Relaxed structures: P-421m BaS3(100) on Amm2 La4O4Se3(100)

2 cells of BaS3(100) on 2 of La4O4Se3(100), with [001] along [010]; the film is strained by −1.7% and −4.2% in the plane and +3.2% along its normal. The learned potential PET-MAD placed the film on the substrate, for up to three pairs of terminations. DFT then relaxed up to 6 Å on each side of the interface, with the rest of the substrate held and the rest of the film rigid, and the same atoms of each slab alone.

The interface (12 Ba, 24 La, 24 O, 36 S and 18 Se atoms), relaxed in r2SCAN+rVV10:
114
Lattice="4.092 0 0 0 13.1573 0 0 0 61.44" pbc="T T F"
Se 0.004 4.23 6.926
La 2.042 6.56 7.21
O 4.091 7.724 7.16
La 2.044 2.468 8.826
O 0.001 1.398 9.021
O 2.045 7.853 9.14
La 4.089 9.019 9.088
Se 4.092 4.755 9.73
Se 2.048 11.379 9.835
La 4.091 0.333 11.048
O 2.045 1.597 11.114
La 2.046 6.714 11.229
O 4.09 8.06 11.204
Se 0 4.714 12.362
Se 2.046 11.293 12.362
O 0 1.182 13.306
O 2.046 7.76 13.306
La 2.046 2.442 13.367
La 0 9.021 13.367
La 0 0 15.386
O 2.046 1.143 15.386
Se 0 4.079 15.386
La 2.046 6.578 15.386
O 0 7.721 15.386
Se 2.046 10.658 15.386
La 2.046 2.442 17.405
La 0 9.021 17.405
O 0 1.182 17.466
O 2.046 7.76 17.466
Se 0 4.714 18.41
Se 2.046 11.293 18.41
La 0 0.24 19.653
O 2.046 1.531 19.653
La 2.046 6.819 19.653
O 0 8.11 19.653
Se 0 4.714 20.897
Se 2.046 11.293 20.897
O 0 1.182 21.84
O 2.046 7.76 21.84
La 2.046 2.442 21.901
La 0 9.021 21.901
La 0 0 23.92
O 2.046 1.143 23.92
Se 0 4.079 23.92
La 2.046 6.578 23.92
O 0 7.721 23.92
Se 2.046 10.658 23.92
La 2.046 2.442 25.939
La 0 9.021 25.939
O 0 1.182 26.001
O 2.046 7.76 26.001
Se 2.049 11.234 26.978
Se 4.088 4.617 27.314
O 2.042 1.448 28.037
La 4.088 0.146 28.083
O 4.084 8.218 28.239
La 2.038 6.993 28.328
Se 2.031 11.327 29.504
Se 4.084 4.982 29.748
O 4.084 1.383 30.072
La 2.038 2.543 30.087
O 2.032 8.036 30.38
La 4.073 9.047 30.638
O 2.042 1.291 31.956
La 4.063 0.199 32.106
Se 1.928 10.945 32.459
S 0.419 8.253 34.026
S 0.356 1.967 34.41
S 3.34 7.102 35.292
Ba 2.531 10.241 35.446
S 3.268 0.655 35.511
Ba 2.45 3.893 35.812
S 0.324 12.525 36.683
S 0.346 6.043 36.76
S 0.473 2.629 37.846
S 0.515 9.236 37.765
Ba 2.444 0.475 39.017
Ba 2.44 7.141 39.048
S 1.623 3.807 39.105
S 1.627 10.414 39.06
S 0.486 5.011 40.333
S 0.486 11.59 40.333
S 0.317 1.714 41.336
S 0.317 8.292 41.336
S 3.298 0.512 42.61
Ba 2.442 3.803 42.602
S 3.298 7.09 42.61
Ba 2.442 10.381 42.602
S 0.319 5.884 43.876
S 0.319 12.463 43.876
S 0.483 2.604 44.882
S 0.483 9.183 44.882
Ba 2.454 0.513 46.15
S 1.595 3.804 46.155
Ba 2.454 7.092 46.15
S 1.595 10.383 46.155
S 0.486 5.011 47.423
S 0.486 11.59 47.423
S 0.317 1.714 48.427
S 0.317 8.292 48.427
S 3.28 0.523 49.685
Ba 2.436 3.799 49.715
S 3.28 7.102 49.685
Ba 2.436 10.377 49.715
S 0.324 5.916 50.956
S 0.324 12.495 50.956
S 0.454 2.729 52.069
S 0.454 9.308 52.069
Ba 2.425 0.486 53.107
Ba 2.425 7.064 53.107
S 1.574 3.919 53.4
S 1.574 10.498 53.4
S 0.452 5.145 54.609
S 0.452 11.724 54.609

The strained slab of P-421m BaS3(100) alone (12 Ba and 36 S atoms), relaxed in r2SCAN+rVV10:
48
Lattice="4.092 0 0 0 13.1573 0 0 0 33.6" pbc="T T F"
S 0.32 1.853 6.588
S 0.32 8.431 6.588
S 3.276 0.65 7.81
S 3.276 7.229 7.81
Ba 2.446 3.783 8.074
Ba 2.446 10.361 8.074
S 0.312 6.016 9.124
S 0.312 12.594 9.124
S 0.45 2.642 10.218
S 0.45 9.221 10.218
Ba 2.409 0.512 11.438
Ba 2.409 7.09 11.438
S 1.58 3.82 11.498
S 1.58 10.399 11.498
S 0.448 5.011 12.754
S 0.448 11.589 12.754
S 0.279 1.713 13.757
S 0.279 8.292 13.757
S 3.261 0.511 15.031
Ba 2.404 3.802 15.023
S 3.261 7.09 15.031
Ba 2.404 10.381 15.023
S 0.281 5.884 16.296
S 0.281 12.463 16.296
S 0.445 2.604 17.303
S 0.445 9.183 17.303
Ba 2.417 0.513 18.571
S 1.558 3.804 18.576
Ba 2.417 7.092 18.571
S 1.558 10.382 18.576
S 0.448 5.011 19.844
S 0.448 11.589 19.844
S 0.279 1.713 20.848
S 0.279 8.292 20.848
S 3.243 0.523 22.106
Ba 2.398 3.798 22.136
S 3.243 7.102 22.106
Ba 2.398 10.377 22.136
S 0.286 5.916 23.377
S 0.286 12.494 23.377
S 0.416 2.729 24.489
S 0.416 9.307 24.489
Ba 2.387 0.485 25.528
Ba 2.387 7.064 25.528
S 1.537 3.919 25.821
S 1.537 10.498 25.821
S 0.414 5.145 27.03
S 0.414 11.723 27.03
